Relaxed surfaces of Pd5InAl2 (I4/mmm)

Miller indices refer to the conventional cell with roughly a = 4.1 Å, c = 14.6 Å. A slab's termination, or an adsorbate's site, needn't be the most stable one. Unless it was free, the lattice is the bulk crystal's, which may come from another functional.

A (001) slab (4 Al, 2 In and 10 Pd atoms), relaxed in r2SCAN with the first 6 atoms held:
16
Lattice="4.0853 0 0 0 4.0853 0 0 0 26.7454" pbc="T T F"
Al 0 0 10.744
Al 2.043 2.043 10.822
Pd 2.043 0 12.35
Pd 0 2.043 12.35
In 0 0 14.395
Pd 2.043 2.043 14.395
In 2.043 2.043 7.144
Pd 0 0 7.19
Pd 2.043 0 9.197
Pd 0 2.043 9.197
Pd 2.043 0 16.424
Pd 0 2.043 16.424
Al 2.043 2.043 18.04
Al 0 0 18.066
Pd 2.043 0 19.546
Pd 0 2.043 19.546

A (114) slab (10 Al, 5 In and 25 Pd atoms), relaxed in r2SCAN:
40
Lattice="5.7775 0 0 2.8887 9.2511 0 0 0 23.6628" pbc="T T F"
Al 2.889 8.561 7.246
Pd 1.43 1.399 7.316
Pd 4.348 1.399 7.316
In 2.889 3.863 7.29
Al 5.777 8.586 7.291
Pd 5.777 3.902 7.409
Pd 4.334 6.437 7.453
Pd 7.221 6.437 7.453
Pd 4.34 8.808 9.446
Pd 7.215 8.808 9.446
Al 2.889 6.717 9.54
Al 5.777 6.654 9.506
Pd 2.889 2.058 9.635
In 5.777 2.073 9.622
Pd 1.446 4.562 9.732
Pd 4.331 4.562 9.732
Pd 4.333 6.968 11.643
Pd 7.222 6.968 11.643
In 2.889 0.231 11.831
Pd 5.777 0.231 11.831
Al 2.889 4.828 11.804
Al 5.777 4.885 11.859
Pd 1.444 2.744 12.02
Pd 4.333 2.744 12.02
Pd 4.335 5.151 13.931
Pd 7.22 5.151 13.931
In 2.889 7.64 14.041
Pd 5.777 7.654 14.028
Al 5.777 2.996 14.123
Pd 1.451 0.905 14.216
Pd 4.326 0.905 14.216
Al 2.889 3.059 14.156
Pd 1.445 3.276 16.21
Pd 4.332 3.276 16.21
Pd 2.889 5.81 16.254
Pd 4.319 8.313 16.346
Pd 7.236 8.313 16.346
Al 2.889 1.127 16.372
Al 5.777 1.151 16.417
In 5.777 5.85 16.372

A (116) slab (24 Al, 12 In and 60 Pd atoms), relaxed in r2SCAN:
96
Lattice="5.7775 0 0 0 22.5662 0 0 0 25.4391" pbc="T T F"
In 2.889 0.153 7.283
Pd 0 0.164 7.367
Pd 1.444 13.931 7.805
Pd 4.334 13.931 7.805
Pd 1.435 2.562 7.882
Pd 4.342 2.562 7.882
Al 0 4.676 8.109
Al 2.889 4.655 8.065
Al 0 15.982 8.118
Al 2.889 15.98 8.052
Pd 1.466 17.983 8.506
Pd 4.311 17.983 8.506
Pd 1.459 6.665 8.565
Pd 4.318 6.665 8.565
In 0 20.367 8.832
Pd 2.889 20.434 8.913
In 0 9.038 9.02
Pd 2.889 9.033 9.17
Pd 1.444 11.453 9.607
Pd 4.334 11.453 9.607
Pd 1.438 0.224 9.737
Pd 4.34 0.224 9.737
Al 0 13.565 9.818
Al 2.889 13.602 9.844
Al 0 2.32 9.941
Al 2.889 2.367 9.986
Pd 1.436 4.432 10.276
Pd 4.341 4.432 10.276
Pd 1.444 15.729 10.263
Pd 4.334 15.729 10.263
Pd 0 18.141 10.873
In 2.889 18.144 10.888
Pd 0 6.843 10.972
In 2.889 6.853 10.966
Pd 1.445 20.541 11.452
Pd 4.332 20.541 11.452
Pd 1.444 9.261 11.59
Pd 4.334 9.261 11.59
Al 0 11.401 11.737
Al 2.889 11.356 11.686
Al 2.889 0.081 11.817
Al 0 0.123 11.89
Pd 1.443 13.49 11.989
Pd 4.334 13.49 11.989
Pd 1.443 2.207 12.095
Pd 4.335 2.207 12.095
In 0 4.618 12.745
Pd 2.889 4.64 12.721
In 0 15.918 12.694
Pd 2.889 15.897 12.718
Pd 1.443 18.329 13.344
Pd 4.335 18.329 13.344
Pd 1.443 7.046 13.45
Pd 4.334 7.046 13.45
Al 0 20.414 13.549
Al 2.889 20.456 13.622
Al 0 9.136 13.702
Al 2.889 9.181 13.753
Pd 1.444 11.276 13.849
Pd 4.334 11.276 13.849
Pd 1.445 22.562 13.987
Pd 4.332 22.562 13.987
Pd 0 13.693 14.467
In 2.889 13.683 14.473
Pd 0 2.396 14.566
In 2.889 2.392 14.551
Pd 1.444 4.807 15.176
Pd 4.334 4.807 15.176
Pd 1.436 16.105 15.163
Pd 4.341 16.105 15.163
Al 0 18.217 15.498
Al 2.889 18.169 15.453
Al 2.889 6.935 15.595
Al 0 6.972 15.621
Pd 1.438 20.313 15.702
Pd 4.34 20.313 15.702
Pd 1.444 9.084 15.832
Pd 4.334 9.084 15.832
Pd 2.889 11.504 16.269
In 0 11.498 16.419
Pd 2.889 0.103 16.526
In 0 0.17 16.607
Pd 1.466 2.554 16.933
Pd 4.311 2.554 16.933
Pd 1.459 13.871 16.874
Pd 4.318 13.871 16.874
Al 0 4.554 17.321
Al 0 15.861 17.33
Al 2.889 4.557 17.387
Al 2.889 15.882 17.374
Pd 1.444 6.606 17.634
Pd 4.334 6.606 17.634
Pd 1.435 17.975 17.557
Pd 4.342 17.975 17.557
Pd 0 20.372 18.072
In 2.889 20.384 18.156

A (101) slab (12 Al, 6 In and 30 Pd atoms), relaxed in r2SCAN:
48
Lattice="7.7813 0 0 2.1448 7.8841 0 0 0 26.1336" pbc="T T F"
In 8.833 6.074 7.459
Pd 2.568 3.638 7.839
Pd 3.593 7.394 7.839
Al 3.371 1.202 8.074
Al 4.614 5.096 8.085
Pd 6.406 6.77 8.539
Pd 5.29 2.753 8.611
Pd 6.741 0.316 9.143
Pd 7.769 4.204 9.11
Pd 1.37 1.749 9.67
Pd 2.476 5.675 9.795
Al 3.38 3.301 10.111
Al 4.439 7.274 10.116
Pd 4.3 0.925 10.572
Pd 5.378 4.909 10.559
In 7.781 6.349 11.048
In 6.707 2.41 11.06
Pd 1.37 3.85 11.637
Pd 2.456 7.807 11.666
Al 2.325 1.484 12.069
Al 3.421 5.42 12.124
Pd 4.289 3.066 12.534
Pd 5.354 7.013 12.547
Pd 5.637 0.583 13.067
Pd 6.709 4.526 13.067
Pd 8.064 2.038 13.587
Pd 9.129 5.985 13.599
Al 2.216 3.631 14.01
Al 3.312 7.567 14.064
Pd 3.18 1.244 14.468
Pd 4.267 5.201 14.497
In 5.637 2.702 15.085
In 6.71 6.641 15.074
Pd 6.973 0.242 15.562
Pd 8.04 4.142 15.575
Al 1.197 1.777 16.018
Al 2.257 5.75 16.023
Pd 3.161 3.376 16.339
Pd 4.267 7.302 16.464
Pd 4.532 0.851 16.991
Pd 5.649 4.847 17.023
Pd 8.128 6.298 17.523
Pd 7.012 2.281 17.594
Al 8.804 3.955 18.049
Al 2.265 7.849 18.06
Pd 2.043 1.658 18.295
Pd 3.069 5.413 18.295
In 4.585 2.977 18.675
